Relaxed structures: amorphous SiO2/HfO2 with an oxide layer of 75% Sr and 25% Be

Each slab has the added oxide between SiO2 below and HfO2 above. Learned potentials melted, quenched and relaxed it. DFT then relaxed only its middle, for up to 12 steps.

A slab (Be2Hf24O104Si24Sr6), relaxed in r2SCAN:
160
Lattice="10.5 0 0 0 10.5 0 0 0 29" pbc="T T F"
O 4.016 4.548 5.478
O 1.372 5.433 5.597
O 9.2 5.596 5.55
O 5.059 8.904 5.559
O 6.581 5.103 5.684
O 3.246 7.139 5.657
O 7.426 7.683 5.723
O 5.934 2.507 5.842
O 7.062 10.428 5.796
O 8.515 2.015 5.945
O 2.529 9.743 5.936
O 0.161 3.307 6.118
Si 5.436 4.038 6.149
Si 2.9 5.617 6.065
Si 7.759 6.128 6.132
O 0.315 0.647 6.248
Si 3.629 8.592 6.229
Si 6.535 8.962 6.225
Si 0.003 4.905 6.271
Si 7.073 1.446 6.375
Si 9.963 1.967 6.648
Si 1.467 10.311 7.021
O 2.956 5.472 7.691
O 7.894 6.068 7.743
O 0.84 8.974 7.739
O 5.168 4.098 7.765
O 10.377 5.223 7.87
O 3.792 8.636 7.865
O 6.391 8.9 7.864
O 7.075 1.338 7.994
O 2.117 0.875 8.095
O 5.305 6.587 8.224
O 9.82 1.981 8.268
Si 4.356 5.309 8.489
O 4.625 1.343 8.573
Si 5.158 8.145 8.607
Si 9.157 5.873 8.723
O 9.684 7.38 9.187
Si 0.136 8.7 9.187
Si 3.15 1.188 9.304
Si 6.078 1.487 9.261
O 9.904 10.097 9.53
Si 10.01 1.241 9.696
O 8.781 4.902 9.937
O 4.216 4.964 10.059
O 3.211 2.57 10.235
O 5.918 2.876 10.171
O 5.118 8.252 10.184
O 1.304 8.474 10.316
O 6.194 0.349 10.422
O 3.088 10.467 10.365
O 8.609 1.536 10.511
O 0.735 1.806 10.507
Si 4.485 3.475 10.643
Si 2.186 9.458 11.249
Si 8.749 4.921 11.564
Si 4.857 8.16 11.752
Si 6.07 0.308 12.031
O 7.541 5.908 12.011
Si 8.566 1.847 12.083
O 3.289 8.549 12.071
O 8.279 3.441 12.186
O 10.162 5.291 12.193
O 4.489 3.716 12.293
Sr 1.141 3.34 12.44
O 1.312 10.147 12.389
O 5.005 6.765 12.489
O 5.815 9.271 12.474
O 4.856 1.191 12.648
O 7.389 0.925 12.752
O 9.896 1.428 12.918
Hf 6.059 5.151 13.217
Si 0.097 10.449 13.434
O 9.462 9.332 13.508
Si 4.687 2.527 13.569
Sr 9.367 6.975 13.9
O 6.061 3.175 14.164
O 7.566 5.303 14.544
Sr 3.492 7.465 14.516
O 3.516 2.435 14.611
O 1.087 4.385 14.738
O 5.03 5.614 14.849
O 0.649 0.323 14.868
Be 7.423 3.801 15.213
Sr 8.368 0.388 15.438
O 8.489 2.781 15.499
O 1.48 7.273 15.905
O 8.149 7.443 16.135
O 5.191 7.847 16.081
Sr 1.182 2.129 16.168
Hf 6.525 6.242 16.174
Hf 1.142 5.317 16.389
O 6.851 4.308 16.748
Sr 4.799 3.029 16.859
O 2.753 4.481 17.214
O 9.674 1.357 17.273
O 6.781 1.639 17.294
O 10.064 4.347 17.323
O 3.157 9.548 17.484
Hf 8.326 2.923 17.576
O 10.12 9.197 17.603
O 6.654 9.516 17.673
Hf 1.506 8.304 17.779
Hf 4.934 8.318 17.971
Hf 8.321 8.273 18.003
O 0.992 6.438 18.333
O 6.332 6.71 18.294
O 3.349 7.173 18.512
O 1.447 1.342 18.627
O 4.65 1.506 18.826
Hf 10.069 0.419 18.989
Hf 6.583 0.582 19.025
Hf 3.08 0.354 19.127
Hf 3.008 5.304 19.082
Hf 9.968 5.296 19.157
O 8.968 6.943 19.169
O 8.356 1.676 19.333
O 8.062 4.409 19.369
O 4.911 4.629 19.436
Be 6.458 5.366 19.479
O 1.36 9.409 19.553
O 4.856 9.553 19.609
O 8.344 9.654 19.559
O 1.308 4.308 19.651
O 3.059 0.267 21.214
O 6.562 0.265 21.212
O 10.059 0.266 21.217
O 3.06 5.514 21.203
O 6.562 5.516 21.202
O 10.061 5.514 21.201
O 3.061 2.986 21.401
O 6.558 2.987 21.402
O 10.059 2.987 21.403
O 3.06 8.24 21.406
O 6.559 8.239 21.406
O 10.06 8.239 21.407
Hf 1.31 4.101 21.683
Hf 4.809 4.1 21.686
Hf 8.309 4.101 21.684
Hf 1.31 9.354 21.699
Hf 4.811 9.352 21.696
Hf 8.31 9.353 21.697
Hf 3.06 1.517 22.796
Hf 6.559 1.515 22.795
Hf 10.058 1.519 22.798
Hf 3.059 6.762 22.788
Hf 6.559 6.762 22.788
Hf 10.059 6.761 22.789
O 1.311 0.22 23.174
O 4.814 0.218 23.17
O 8.308 0.22 23.173
O 1.31 2.662 23.213
O 4.808 2.66 23.217
O 8.307 2.662 23.214
O 1.309 5.466 23.159
O 4.811 5.466 23.159
O 8.312 5.467 23.159
O 1.31 7.907 23.218
O 4.808 7.906 23.218
O 8.307 7.907 23.217

A slab (Be2Hf24O104Si24Sr6), relaxed in r2SCAN:
160
Lattice="10.5 0 0 0 10.5 0 0 0 29" pbc="T T F"
O 4.233 2.712 5.338
O 6.726 3.791 5.268
O 1.91 1.123 5.728
O 9.252 4.657 5.765
O 4.84 5.424 5.932
Si 5.255 3.833 5.954
O 0.233 6.815 6.082
O 0.331 9.541 6.104
Si 3.357 1.663 6.255
Si 7.985 3.82 6.296
O 4.16 0.255 6.482
O 8.288 2.269 6.615
O 8.543 8.26 6.557
Si 10.364 5.351 6.72
Si 10.164 8.204 6.717
Si 1.011 0.326 6.829
O 1.026 4.237 6.863
O 6.202 9.382 6.956
O 4.175 7.852 7.088
Si 4.406 6.244 7.298
Si 4.647 9.438 7.335
O 10.489 1.35 7.535
O 2.946 2.609 7.536
O 5.408 3.419 7.55
Si 7.622 9.087 7.61
O 7.623 4.59 7.687
O 3.037 5.492 7.689
Si 8.918 1.454 7.853
Si 2.288 4.052 7.864
O 8.337 10.475 7.947
O 1.908 10.267 8.054
O 9.9 5.67 8.252
O 10.433 8.205 8.331
Si 6.268 4.406 8.54
O 5.475 5.844 8.507
O 4.267 9.809 8.877
O 7.386 8.302 8.995
Si 2.865 0.104 9.333
O 8.599 2.178 9.251
Si 10.288 6.881 9.258
O 1.905 4.065 9.467
O 3.415 1.469 9.847
O 6.474 3.714 9.965
O 1.226 6.598 9.999
Si 7.492 2.455 10.416
O 9.179 7.029 10.427
Si 7.935 8.087 10.51
O 2.087 9.851 10.54
Si 1.743 5.169 10.674
O 6.527 1.266 10.958
O 8.558 9.499 11.017
Sr 4.362 2.74 11.443
O 3.233 5.317 11.391
O 6.797 7.609 11.55
Sr 5.113 9.612 11.742
O 8.247 2.895 11.757
O 0.714 4.893 11.842
Si 1.955 10.323 12.135
O 2.236 1.395 12.412
Sr 0.123 2.624 12.379
O 0.285 10.026 12.383
Be 7.375 1.716 12.524
Si 9.162 9.902 12.475
Be 6.623 6.537 12.719
Sr 1.036 7.455 12.819
O 5.273 5.915 12.929
O 2.868 9.136 12.863
Si 3.742 5.47 12.995
O 8.354 0.616 13.07
O 6.113 2.254 13.355
O 9.002 8.571 13.409
O 3.624 3.902 13.561
O 7.729 6.347 13.845
O 2.814 6.376 13.909
O 5.604 10.279 14.396
Si 8.603 7.496 14.532
O 9.916 2.721 14.598
Si 5.663 1.433 14.681
Si 3.391 3.348 15.107
O 10.036 6.994 15.119
O 4.204 1.928 15.22
O 1.848 3.043 15.412
Sr 8.313 4.246 15.633
Si 0.411 2.366 15.787
O 7.763 8.225 15.754
O 6.816 1.371 15.871
Sr 3.738 7.159 16.024
O 3.994 4.451 16.116
Hf 6.7 9.921 16.094
O 0.638 0.794 16.19
O 1.835 8.594 16.827
Hf 0.274 7.339 17.033
O 5.093 9.165 16.979
O 10.147 3.083 17.066
O 6.056 6.197 17.055
O 1.376 5.784 17.23
O 6.818 3.698 17.314
O 8.935 6.214 17.567
Hf 1.355 10.341 17.774
Hf 4.994 4.604 17.884
Hf 7.229 7.428 17.942
O 10.079 9.166 17.894
O 4.881 2.369 18.095
O 7.314 9.52 18.075
O 1.717 1.936 18.334
O 3.826 6.382 18.315
O 3.215 10.388 18.826
O 8.537 1.204 18.885
Hf 6.909 2.54 18.883
Hf 10.227 2.486 18.933
Hf 2.191 5.672 19.036
Hf 5.026 9.504 18.962
O 3.29 4.015 19.2
Hf 3.409 2.043 19.313
O 8.644 3.821 19.315
O 0.6 7.048 19.443
Hf 8.952 9.736 19.421
Hf 9.29 5.713 19.522
O 5.869 7.774 19.54
O 0.273 0.424 19.623
O 8.501 7.627 19.596
O 5.847 0.656 19.675
O 5.964 4.122 19.721
O 0.554 4.29 19.659
O 2.164 2.343 21.259
O 7.414 2.345 21.258
O 2.162 5.833 21.26
O 7.413 5.836 21.26
O 2.16 9.334 21.256
O 7.41 9.339 21.255
O 10.133 9.337 21.447
O 4.887 2.336 21.459
O 10.135 2.337 21.453
O 4.884 5.833 21.46
O 10.134 5.836 21.456
O 4.882 9.332 21.453
Hf 0.748 0.587 21.739
Hf 5.996 0.584 21.74
Hf 0.751 4.086 21.743
Hf 6.001 4.085 21.747
Hf 0.747 7.586 21.739
Hf 5.996 7.583 21.742
Hf 3.412 2.333 22.846
Hf 8.662 2.335 22.843
Hf 3.411 5.831 22.848
Hf 8.662 5.836 22.845
Hf 3.409 9.33 22.843
Hf 8.661 9.336 22.839
O 2.114 0.587 23.213
O 7.365 0.589 23.212
O 2.117 4.086 23.221
O 7.368 4.089 23.222
O 2.114 7.583 23.215
O 7.366 7.59 23.214
O 4.554 0.578 23.266
O 9.806 0.584 23.264
O 4.56 4.081 23.272
O 9.81 4.084 23.266
O 4.555 7.583 23.27
O 9.807 7.589 23.265

A slab (Be2Hf24O104Si24Sr6), relaxed in r2SCAN:
160
Lattice="10.5 0 0 0 10.5 0 0 0 29" pbc="T T F"
O 2.177 1.953 5.066
O 4.917 3.121 5.328
O 10.025 1.533 5.484
O 7.594 2.522 5.58
O 1.139 9.95 5.586
O 7.888 10.375 5.713
Si 1.027 1.058 5.844
Si 3.613 2.255 5.839
O 4.228 0.771 6.013
Si 8.544 1.323 6.128
O 7.317 7.693 6.11
Si 6.32 3.353 6.165
O 6.665 4.953 6.172
O 0.892 7.412 6.324
O 9.104 5.886 6.445
O 3.289 8.769 6.464
Si 1.653 8.799 6.633
O 0.946 4.78 6.667
Si 7.343 9.203 6.713
Si 7.544 6.204 6.752
Si 0.102 6.146 6.974
Si 4.272 9.977 6.982
O 3.107 3.1 7.139
O 5.803 9.532 7.105
O 1.308 1.248 7.449
O 6.145 2.661 7.643
Si 2.081 4.221 7.674
O 8.712 1.345 7.773
O 3.034 5.487 8.03
O 8.376 9.32 7.993
O 1.35 9.315 8.174
O 7.179 6.339 8.331
O 3.615 0.023 8.367
Si 2.012 0.276 8.561
O 10.498 6.438 8.554
Si 8.544 0.18 8.897
O 1.444 3.61 9.03
Si 6.637 2.354 9.155
O 7.032 0.764 9.428
Si 3.371 6.06 9.498
O 4.777 6.833 9.454
O 7.841 3.349 9.707
Si 6.41 6.744 9.73
O 2.219 7.157 9.889
O 1.884 0.7 10.048
Si 0.663 6.62 10.021
O 9.533 0.163 10.131
O 5.357 2.711 10.091
O 3.247 4.806 10.506
O 6.686 8.101 10.499
Sr 4.772 9.583 10.518
Si 1.801 3.99 10.583
O 6.623 5.462 10.732
O 10.181 7.636 10.753
O 0.759 5.236 10.875
Si 7.641 4.263 11.04
Be 1.758 1.161 11.534
O 1.786 2.805 11.64
Si 5.254 2.687 11.719
Si 9.546 0.209 11.778
O 8.861 4.765 11.914
O 5.149 1.092 12.014
O 6.888 3.176 12.129
O 8.561 1.364 12.274
Si 9.998 8.011 12.316
O 8.968 9.296 12.317
O 2.814 0.138 12.399
O 0.51 0.421 12.371
O 4.442 3.668 12.57
O 0.911 8.307 12.985
O 9.104 6.941 13.116
Si 4.22 0.337 13.197
Be 1.589 9.766 13.18
Si 7.82 2.314 13.324
Sr 6.697 7.802 13.314
O 4.853 9.373 13.296
Si 8.931 5.286 13.518
O 8.791 3.4 13.994
Sr 2.792 3.739 14.099
O 6.816 1.584 14.285
O 7.493 5.538 14.283
O 10.313 5.245 14.418
O 4.141 1.292 14.48
O 0.996 2.323 14.838
O 4.785 6.409 14.769
O 1.889 9.773 14.76
O 9.639 9.668 15.531
Hf 0.616 0.516 15.636
Hf 10.187 3.576 15.644
Sr 0.542 7.5 15.554
O 6.746 8.62 15.575
Hf 6.026 5.283 15.68
Sr 4.193 8.646 15.741
O 4.603 3.724 15.82
Hf 5.555 1.891 15.857
O 9.487 1.796 16.442
O 6.968 3.394 16.402
O 1.266 4.411 16.729
Hf 8.065 9.33 16.735
O 4.525 0.598 17.094
O 7.105 0.74 17.094
O 9.211 7.585 17.284
O 1.324 0.343 17.446
O 2.538 7.369 17.372
O 9.282 4.182 17.453
O 5.819 6.18 17.474
Hf 8.031 2.485 17.788
Sr 3.602 4.741 17.8
O 6.628 9.06 18.414
Hf 0.479 4.102 18.558
Hf 5.463 0.263 18.72
O 9.093 9.722 18.792
O 6.184 2.232 18.904
O 2.211 3.068 18.88
Hf 0.242 0.273 19.02
O 9.779 2.261 19.077
Hf 5.957 7.341 19.103
Hf 9.578 7.729 19.192
Hf 2.675 7.9 19.227
O 4.264 9.039 19.183
O 0.559 6.034 19.418
O 0.882 8.847 19.499
O 4.136 6.364 19.587
O 7.801 6.627 19.614
O 7.777 3.88 20.373
O 4.304 3.807 20.462
O 4.403 1.172 20.591
O 0.946 1.135 20.698
O 0.693 3.742 20.688
O 7.79 1.367 20.8
Hf 2.572 2.813 20.868
Hf 6.041 2.782 20.909
Hf 9.368 2.812 21.068
O 2.504 7.226 21.327
O 6.005 7.225 21.321
O 9.518 7.222 21.326
Hf 0.775 5.688 21.525
Hf 4.275 5.692 21.524
Hf 7.78 5.689 21.523
O 2.524 4.703 22.022
O 6.025 4.705 22.021
O 9.524 4.699 22.031
O 2.508 9.796 22.003
O 6.014 9.798 21.992
O 9.508 9.792 22.006
Hf 4.256 0.397 22.541
Hf 0.754 0.395 22.551
Hf 7.757 0.397 22.552
O 2.514 1.733 22.706
O 6.013 1.733 22.708
O 9.515 1.729 22.724
Hf 2.511 8.128 23.132
Hf 6.012 8.133 23.127
Hf 9.514 8.125 23.134
O 0.765 6.874 23.27
O 4.265 6.878 23.264
O 7.765 6.88 23.261
O 4.267 9.319 23.844
O 0.76 9.315 23.852
O 7.754 9.318 23.852

A slab (Be2Hf24O104Si24Sr6), relaxed in r2SCAN:
160
Lattice="10.5 0 0 0 10.5 0 0 0 29" pbc="T T F"
O 7.251 0.693 5.41
O 0.292 7.362 5.441
O 4.544 0.043 5.494
O 9.718 9.804 5.526
O 3.735 7.748 5.635
O 1.915 9.595 5.566
O 5.562 2.706 5.884
O 0.119 4.393 5.859
Si 5.759 1.071 6.047
Si 0.486 8.895 6.011
Si 3.477 9.357 6.016
Si 8.717 0.44 6.142
O 9.642 1.796 6.141
O 4.323 5.068 6.141
Si 0.344 5.976 6.338
Si 3.5 6.407 6.597
Si 5.507 4.121 6.756
O 1.92 6.02 6.815
Si 10.071 3.192 6.853
O 6.832 5.11 6.888
O 9.479 6.137 7.267
O 5.866 0.78 7.644
O 8.721 3.647 7.618
O 0.529 8.757 7.645
O 3.595 9.379 7.644
O 8.28 10.356 7.614
Si 8.234 5.179 7.755
O 4.152 6.838 8.024
O 6.113 8.684 8.03
O 0.654 3.058 8.069
O 5.189 3.599 8.264
Si 6.819 10.139 8.297
Si 4.563 8.34 8.448
O 0.574 0.648 8.641
O 2.944 2.058 8.898
Si 0.458 9.596 9.017
Si 1.317 2.028 9.085
O 7.996 5.602 9.285
Si 4.238 2.937 9.422
O 9.552 9.429 9.777
O 0.161 5.828 9.908
O 7.109 10.334 9.883
O 4.38 8.252 10.029
O 1.531 8.988 10.076
Sr 2.317 6.281 10.325
O 5.236 2.105 10.367
O 3.509 4.027 10.433
Si 9.204 5.53 10.438
O 0.828 2.458 10.559
Si 8.523 10.27 10.722
O 9.07 3.953 10.947
O 9.037 1.273 11.079
Si 9.902 2.627 11.349
O 4.394 10.407 11.417
O 8.717 6.571 11.596
Si 4.396 8.8 11.6
Si 1.497 9.046 11.75
Si 5.045 1.346 11.803
Be 9.31 7.96 11.942
O 2.899 8.225 12.042
O 8.461 9.303 12.005
Si 3.55 3.852 12.133
O 1.525 0.042 12.276
O 0.33 8.097 12.345
O 5.59 8.174 12.408
O 3.696 2.201 12.471
O 2.035 4.29 12.578
O 4.724 4.746 12.616
O 6.272 1.317 12.773
O 10.293 2.828 12.916
Sr 6.622 6.082 12.911
Si 0.875 3.83 13.693
Sr 6.871 9.74 13.762
Hf 2.454 0.875 13.882
O 3.82 9.958 14.041
O 0.21 5.053 14.424
O 8.227 7.446 14.601
O 1.589 2.724 14.682
Sr 0.374 7.386 14.873
O 1.028 10.401 15.018
O 6.003 5.743 15.337
O 3.54 1.334 15.616
O 3.557 4.399 15.655
Sr 8.013 2.808 15.817
O 5.898 8.8 15.771
Hf 4.153 9.669 15.986
Si 5.025 4.791 16.206
Hf 7.169 7.287 16.193
O 2.9 8.154 16.258
Si 0.525 0.242 16.498
O 9.739 1.266 16.632
Hf 2.661 2.854 16.576
O 5.864 3.454 16.58
O 6.994 1.03 17.007
O 8.454 8.337 17.293
O 1.503 1.219 17.41
O 0.403 9.416 17.404
O 4.633 5.638 17.595
O 7.981 5.883 17.628
O 4.28 0.278 17.706
O 0.999 6.463 17.728
O 1.185 3.79 17.945
Hf 5.606 1.836 18.042
Hf 3.189 7.191 17.968
O 3.814 3.024 18.233
O 8.711 3.277 18.233
Hf 10.368 2.312 18.331
Hf 9.673 7.116 18.346
O 4.82 8.243 18.385
Be 1.446 5.186 18.561
Sr 7.947 10.05 18.863
Hf 7.744 4.733 19.307
O 2.463 8.489 19.322
O 6.187 3.312 19.364
Hf 4.543 4.546 19.419
Hf 0.917 9.776 19.427
O 2.705 5.599 19.459
Hf 4.18 9.816 19.451
O 5.86 0.559 19.748
O 9.972 0.873 19.665
O 9.868 8.508 19.677
O 9.457 5.752 19.813
O 2.545 0.506 19.904
O 6.078 5.823 19.87
O 0.842 4.626 21.5
O 4.342 4.624 21.498
O 7.839 4.626 21.501
O 0.843 9.877 21.497
O 4.34 9.873 21.499
O 7.839 9.876 21.496
O 0.842 1.903 21.693
O 4.341 1.9 21.693
O 7.84 1.902 21.692
O 4.341 7.148 21.693
O 0.84 7.151 21.691
O 7.84 7.151 21.692
Hf 2.59 0.786 21.984
Hf 6.09 0.786 21.983
Hf 9.591 0.788 21.98
Hf 2.589 6.035 21.981
Hf 6.09 6.035 21.984
Hf 9.59 6.037 21.984
Hf 0.842 3.371 23.084
Hf 4.342 3.37 23.082
Hf 7.841 3.371 23.083
Hf 0.842 8.621 23.08
Hf 4.341 8.619 23.082
Hf 7.841 8.622 23.08
O 9.59 9.915 23.449
O 2.591 2.221 23.511
O 6.091 2.221 23.509
O 9.591 2.223 23.508
O 2.591 4.662 23.455
O 6.088 4.662 23.456
O 9.591 4.665 23.457
O 2.59 7.471 23.506
O 6.091 7.471 23.509
O 9.591 7.474 23.508
O 2.59 9.912 23.456
O 6.091 9.912 23.455

A slab (Be2Hf24O104Si24Sr6), relaxed in r2SCAN:
160
Lattice="10.5 0 0 0 10.5 0 0 0 28" pbc="T T F"
O 6.674 5.241 5.006
O 9.338 4.465 5.146
O 5.724 2.921 5.25
O 8.583 6.984 5.235
O 5.652 0.36 5.379
O 0.932 2.723 5.522
O 3.814 4.537 5.461
O 0.122 8.522 5.477
O 7.84 9.416 5.474
Si 8.158 5.497 5.635
O 5.369 8.294 5.626
O 1.144 0.239 5.72
Si 5.435 4.437 5.705
O 3.397 1.702 5.813
O 3.029 6.829 5.842
Si 9.041 8.372 5.891
Si 5.002 1.686 5.996
Si 6.322 9.556 6.04
Si 0.051 3.935 6.1
Si 1.845 1.586 6.223
O 1.177 5.092 6.322
Si 1.333 9.261 6.324
Si 2.759 5.348 6.423
O 2.973 9.179 6.367
Si 4.019 7.942 6.458
O 5.596 4.886 7.267
O 8.157 5.403 7.263
O 5.412 1.902 7.541
O 9.838 3.473 7.495
O 8.956 8.503 7.513
O 6.14 9.698 7.657
O 1.737 1.59 7.842
O 4.577 7.365 7.894
O 0.969 8.95 7.881
O 3.217 5.222 8.006
Si 8.679 4.283 8.313
Si 4.744 5.787 8.32
Si 9.995 9.21 8.526
O 9.903 0.354 8.575
O 7.448 3.324 8.771
Si 6.273 2.228 8.887
Si 0.829 1.032 9.061
Si 6.249 9.87 9.273
O 6.919 0.857 9.441
O 9.039 5.004 9.741
O 5.335 5.77 9.78
O 1.643 10.488 9.897
O 9.932 8.562 10.008
O 7.347 8.866 10.02
O 0.53 2.286 10.055
O 5.333 2.819 10.066
O 4.958 9.76 10.201
Si 8.634 8.501 10.96
O 3.09 2.203 11.128
Si 8.431 5.378 11.185
Si 1.467 2.232 11.388
Si 4.465 2.963 11.396
Si 5.43 5.713 11.402
Sr 2.858 9.539 11.388
O 8.503 6.953 11.462
O 6.919 4.945 11.638
O 4.39 4.525 11.847
O 1.268 3.781 11.874
O 5.312 7.104 12.128
O 8.587 9.321 12.333
O 9.273 4.679 12.404
Sr 6.09 9.362 12.363
O 1.16 1.105 12.456
O 5.166 2.226 12.732
Si 0.338 4.562 12.87
O 1.021 6.027 13.086
O 4.053 10.403 13.468
Sr 10.023 0.286 13.81
Si 4.298 1.423 13.904
Sr 7.094 3.722 14.145
O 0.255 3.832 14.295
O 3.076 2.321 14.426
O 8.018 1.524 14.481
Si 1.655 6.273 14.567
O 2.084 7.83 14.712
Sr 8.009 7.316 14.766
O 5.819 5.864 14.992
O 6.606 9.27 14.97
O 2.739 5.186 15.079
O 5.287 1.404 15.241
O 10.094 8.871 15.411
Hf 1.631 3.123 15.507
O 0.347 6.305 15.608
Sr 4.059 9.055 15.63
Hf 7.087 0.476 15.744
Be 0.839 7.942 15.724
O 0.538 1.536 15.849
Hf 4.552 5.419 16.332
O 8.315 4.628 16.406
O 5.771 3.728 16.683
O 3.362 0.512 17.019
O 3.768 7.108 17.045
O 8.648 0.188 17.116
O 3.095 3.597 17.085
Be 6.951 4.691 17.095
Hf 4.614 2.106 17.241
O 8.675 7.334 17.184
O 0.418 3.7 17.296
O 1.155 8.019 17.342
Hf 9.846 5.514 17.362
Hf 9.903 9.029 17.403
O 6.314 1.124 17.641
Hf 10.278 1.744 17.739
O 6.287 5.918 17.797
O 0.674 10.45 18.054
O 6.5 8.945 18.471
O 1.125 5.708 18.572
Hf 2.59 7.181 18.617
Hf 2.501 0.348 18.798
Hf 7.387 7.193 18.831
Hf 2.075 3.988 18.884
Hf 7.457 0.123 18.97
O 1.363 2.084 18.991
O 8.842 1.799 19.137
O 3.929 1.944 19.134
O 8.904 5.674 19.125
O 3.579 5.426 19.155
O 3.283 9.015 19.185
O 8.909 9.039 19.218
O 5.51 0.25 20.773
O 0.261 0.258 20.778
O 0.255 3.767 20.775
O 5.504 3.753 20.768
O 5.511 7.248 20.776
O 0.263 7.272 20.785
O 2.98 0.256 20.97
O 8.23 0.257 20.974
O 2.975 3.756 20.961
O 8.227 3.762 20.968
O 2.981 7.259 20.973
O 8.233 7.261 20.98
Hf 4.091 2.007 21.25
Hf 9.34 2.011 21.255
Hf 4.095 5.505 21.252
Hf 9.345 5.511 21.264
Hf 4.096 9.007 21.257
Hf 9.349 9.011 21.269
Hf 1.507 0.26 22.363
Hf 6.756 0.254 22.361
Hf 1.507 3.76 22.358
Hf 6.753 3.755 22.356
Hf 1.513 7.261 22.368
Hf 6.758 7.254 22.365
O 0.207 2.018 22.729
O 5.456 2.006 22.727
O 0.214 5.515 22.738
O 5.46 5.499 22.73
O 0.212 9.019 22.749
O 5.461 9.003 22.734
O 2.651 2.01 22.78
O 7.898 2.007 22.78
O 2.657 5.505 22.779
O 7.903 5.504 22.789
O 2.656 9.011 22.785
O 7.902 9.008 22.791

A slab (Be2Hf24O104Si24Sr6), relaxed in r2SCAN:
160
Lattice="10.5 0 0 0 10.5 0 0 0 29" pbc="T T F"
O 9.456 5.36 5.471
O 6.75 5.894 5.492
O 4.896 7.964 5.467
O 4.37 0.25 5.767
O 0.571 7.324 5.767
O 1.628 4.806 5.853
O 4.18 5.397 5.925
O 2.514 9.02 5.868
Si 5.356 6.507 6.086
O 6.089 2.103 6.234
O 3.513 2.834 6.212
Si 0.357 5.767 6.206
Si 4.083 9.208 6.191
O 0.042 10.028 6.221
Si 8.049 5.33 6.298
Si 1.043 8.726 6.428
Si 3.06 4.377 6.526
Si 4.574 1.642 6.585
O 7.927 3.803 6.806
O 8.487 1.21 7.003
Si 7.349 2.369 7.214
Si 9.803 0.37 7.425
O 8.207 6.273 7.618
O 5.62 6.753 7.668
O 0.142 5.611 7.827
O 4.476 9.098 7.772
O 1.114 8.47 8.02
O 0.369 1.413 8.13
O 2.906 4.525 8.149
O 4.504 1.344 8.19
Si 4.758 7.742 8.606
O 9.441 9.755 8.554
Si 9.351 6.058 8.732
O 6.78 2.412 8.751
O 3.315 7.041 8.772
Si 0.017 8.71 9.178
Si 5.399 1.865 9.429
Si 2.962 5.58 9.351
O 9.554 7.433 9.449
Si 0.831 1.691 9.648
O 1.126 3.286 9.647
O 9.429 4.939 9.921
O 4.345 2.866 10.132
O 5.366 8.094 10.074
O 2.043 0.822 10.262
O 1.581 5.671 10.283
Si 0.439 4.5 10.425
O 4.186 5.364 10.368
O 5.89 0.839 10.565
O 0.607 8.988 10.604
O 10.164 1.605 10.82
Si 4.755 4.061 11.142
O 6.315 3.834 11.472
O 7.604 7.545 11.576
Si 6.075 7.976 11.622
Sr 2.607 7.997 11.841
Si 2.244 0.652 11.916
O 0.027 4.017 11.947
O 3.801 0.247 12.036
Si 5.403 0.47 12.075
Si 0.134 2.386 12.209
O 6.082 9.516 12.308
Sr 9.264 9.49 12.274
Sr 8.075 5.301 12.379
O 1.706 2.107 12.479
O 5.079 7.035 12.485
O 4.144 3.97 12.633
O 1.485 10.051 12.781
Be 5.747 3.249 12.974
O 5.746 1.604 13.21
O 9.64 1.752 13.266
O 2.674 6.642 13.737
O 6.189 4.349 13.965
Hf 4.467 5.628 14.057
O 9.891 8.602 14.334
O 8.249 6.374 14.529
Si 9.077 2.062 14.808
O 8.731 3.633 14.811
O 7.874 0.999 14.921
Si 9.251 7.446 15.272
Sr 1.292 10.129 15.292
O 3.906 0.597 15.484
Hf 5.943 0.999 15.518
O 3.278 4.801 15.481
O 5.735 6.384 15.457
Hf 7.274 4.835 15.624
Hf 1.905 6.329 15.598
O 10.467 6.453 15.715
O 10.34 1.74 15.783
O 5.776 9.445 15.864
O 2.583 8.139 16.134
O 6.482 2.979 16.325
Be 4.262 9.787 16.285
O 8.442 8.155 16.528
Hf 6.451 7.781 16.937
Sr 3.231 2.621 17.113
O 7.576 5.837 17.371
O 5.512 1.131 17.587
O 1.526 0.73 17.663
O 1.879 6.162 17.654
O 8.575 0.927 17.837
Hf 10.315 1.953 17.845
O 3.994 9.504 17.799
O 4.836 6.856 17.916
Hf 7.136 2.301 18.242
O 1.09 3.477 18.163
Hf 2.939 7.823 18.177
O 8.903 3.454 18.308
O 6.512 8.994 18.617
O 3.56 4.115 18.965
O 1.558 9.042 19.044
Sr 8.863 9.377 19.132
O 6.528 3.969 19.197
Hf 1.672 4.99 19.246
Hf 8.366 5.21 19.194
Hf 5.207 10.382 19.204
Si 1.675 0.157 19.275
Hf 5.054 5.382 19.313
O 10.235 5.955 19.645
O 3.178 0.768 19.706
O 0.193 0.906 19.679
O 6.689 1.127 19.823
O 6.863 6.427 19.844
O 3.213 6.524 19.834
O 1.551 5.084 21.41
O 5.058 5.085 21.412
O 8.552 5.081 21.413
O 1.551 10.333 21.409
O 5.061 10.334 21.411
O 8.552 10.332 21.414
O 1.55 2.357 21.602
O 5.053 2.359 21.604
O 8.55 2.357 21.61
O 1.553 7.608 21.601
O 5.055 7.609 21.605
O 8.553 7.607 21.607
Hf 3.303 1.244 21.893
Hf 6.802 1.241 21.898
Hf 10.3 1.242 21.896
Hf 3.303 6.494 21.893
Hf 6.804 6.492 21.897
Hf 10.302 6.493 21.895
Hf 1.552 3.828 22.991
Hf 5.053 3.828 22.994
Hf 8.551 3.828 22.997
Hf 1.554 9.078 22.992
Hf 5.056 9.078 22.994
Hf 8.555 9.077 22.996
O 3.3 2.68 23.417
O 6.799 2.678 23.424
O 10.303 2.68 23.421
O 3.301 5.12 23.363
O 6.802 5.118 23.37
O 10.301 5.12 23.367
O 3.303 7.93 23.419
O 6.804 7.927 23.423
O 10.306 7.93 23.419
O 3.304 10.371 23.362
O 6.803 10.368 23.372
O 10.303 10.37 23.369
